Relaxed structures: Fd-3m LiGa(111) on Fm-3m Pt(111)

3 cells of LiGa(111) on 7 of Pt(111), with [1-21] along [2-31]; the film is strained by −2.1% and −2.1% in the plane and +0.5% along its normal. The learned potential PET-MAD placed the film on the substrate, for up to three pairs of terminations. DFT then relaxed up to 6 Å on each side of the interface, with the rest of the substrate held and the rest of the film rigid, and the same atoms of each slab alone.

The interface (24 Ga, 24 Li and 42 Pt atoms), relaxed in r2SCAN+rVV10:
90
Lattice="-1.3914 7.2298 0 -5.5655 -4.8199 0 0 0 40.32" pbc="T T F"
Pt -5.564 -1.602 6.765
Pt -2.781 -1.602 6.765
Pt -4.172 0.808 6.765
Pt -1.389 0.808 6.765
Pt -5.564 3.218 6.765
Pt -2.781 3.218 6.765
Pt -1.39 5.628 6.765
Pt -5.565 -3.213 9.056
Pt -4.173 -0.803 9.056
Pt -1.391 -0.803 9.056
Pt -5.565 1.607 9.056
Pt -2.782 1.607 9.056
Pt -4.173 4.017 9.056
Pt -1.39 4.017 9.056
Pt -4.174 -2.41 11.308
Pt -5.566 0 11.308
Pt -2.783 0 11.308
Pt 0 0 11.308
Pt -4.174 2.41 11.308
Pt -1.391 2.41 11.308
Pt -2.783 4.82 11.308
Pt -5.565 -1.605 13.553
Pt -2.781 -1.608 13.554
Pt -4.175 0.804 13.553
Pt -1.39 0.803 13.553
Pt -5.567 3.214 13.555
Pt -2.782 3.214 13.553
Pt -1.391 5.623 13.561
Pt -5.55 -3.2 15.831
Pt -4.162 -0.823 15.828
Pt -1.38 -0.805 15.828
Pt -5.562 1.599 15.828
Pt -2.779 1.604 15.811
Pt -4.188 4.017 15.83
Pt -1.392 4.017 15.829
Pt -2.764 -0.014 18.131
Pt -4.185 2.405 18.139
Pt -1.382 2.423 18.137
Pt -5.555 0.009 18.153
Pt -0.005 -0.005 18.154
Pt -2.767 4.806 18.158
Pt -4.165 -2.413 18.292
Li -1.391 -0.869 20.118
Li -5.622 1.636 20.124
Ga -2.784 1.603 20.149
Li -1.32 4.04 20.125
Ga -5.695 -3.358 20.195
Ga -4.22 -0.622 20.191
Ga -3.975 3.973 20.207
Ga -4.192 -2.409 22.033
Ga -1.414 5.619 22.159
Li -2.514 -0.134 22.38
Li -4.448 2.218 22.384
Li -1.447 2.729 22.388
Li -4.904 -0.18 23.494
Li -0.208 0.678 23.478
Li -3.308 4.315 23.486
Ga -2.813 1.603 24.515
Ga -4.204 -2.414 24.629
Ga -1.423 5.62 24.667
Ga -2.353 -0.805 25.419
Ga -5.136 2.408 25.419
Ga -0.962 3.211 25.419
Li -4.672 -0.002 26.314
Li -0.498 0.801 26.314
Li -3.281 4.014 26.314
Li -4.208 -2.413 27.205
Li -2.817 1.604 27.205
Li -1.425 5.62 27.205
Ga -2.353 -0.806 28.099
Ga -5.136 2.407 28.099
Ga -0.962 3.21 28.099
Ga -4.671 -0.002 28.971
Ga -0.496 0.801 28.971
Ga -3.279 4.014 28.971
Li -4.207 -2.409 29.879
Li -2.816 1.607 29.879
Li -1.424 5.624 29.879
Li -2.352 -0.805 30.829
Li -5.135 2.408 30.829
Li -0.961 3.211 30.829
Ga -4.671 -0.005 31.795
Ga -0.497 0.799 31.795
Ga -3.28 4.012 31.795
Ga -4.207 -2.414 32.514
Ga -2.816 1.603 32.514
Ga -1.424 5.619 32.514
Li -2.356 -0.803 33.591
Li -5.139 2.41 33.591
Li -0.965 3.213 33.591

The strained slab of Fd-3m LiGa(111) alone (24 Ga and 24 Li atoms), relaxed in r2SCAN+rVV10:
48
Lattice="-1.3914 7.2298 0 -5.5655 -4.8199 0 0 0 26.88" pbc="T T F"
Li -2.367 -0.799 6.478
Li -5.149 2.413 6.478
Li -0.976 3.216 6.478
Ga -4.686 0.003 7.611
Ga -0.512 0.807 7.611
Ga -3.295 4.02 7.611
Ga -4.219 -2.408 8.344
Ga -2.828 1.608 8.346
Ga -1.436 5.625 8.344
Li -2.364 -0.802 9.31
Li -5.148 2.412 9.31
Li -0.973 3.216 9.31
Li -4.687 0.003 10.306
Li -0.515 0.807 10.306
Li -3.297 4.019 10.306
Ga -4.228 -2.406 11.218
Ga -2.836 1.611 11.218
Ga -1.445 5.627 11.217
Ga -2.368 -0.801 12.103
Ga -5.151 2.412 12.103
Ga -0.977 3.216 12.103
Li -4.687 0.002 12.997
Li -0.513 0.806 12.997
Li -3.296 4.019 12.997
Li -4.223 -2.408 13.888
Li -2.832 1.609 13.888
Li -1.44 5.625 13.888
Ga -2.368 -0.802 14.782
Ga -5.151 2.412 14.782
Ga -0.977 3.215 14.782
Ga -4.686 0.002 15.654
Ga -0.512 0.806 15.654
Ga -3.295 4.019 15.654
Li -4.222 -2.405 16.562
Li -2.831 1.612 16.562
Li -1.439 5.628 16.562
Li -2.368 -0.801 17.512
Li -5.15 2.412 17.512
Li -0.976 3.216 17.512
Ga -4.686 0 18.479
Ga -0.512 0.803 18.479
Ga -3.295 4.016 18.479
Ga -4.222 -2.409 19.197
Ga -2.831 1.607 19.197
Ga -1.44 5.624 19.197
Li -2.371 -0.799 20.274
Li -5.154 2.415 20.274
Li -0.98 3.218 20.274
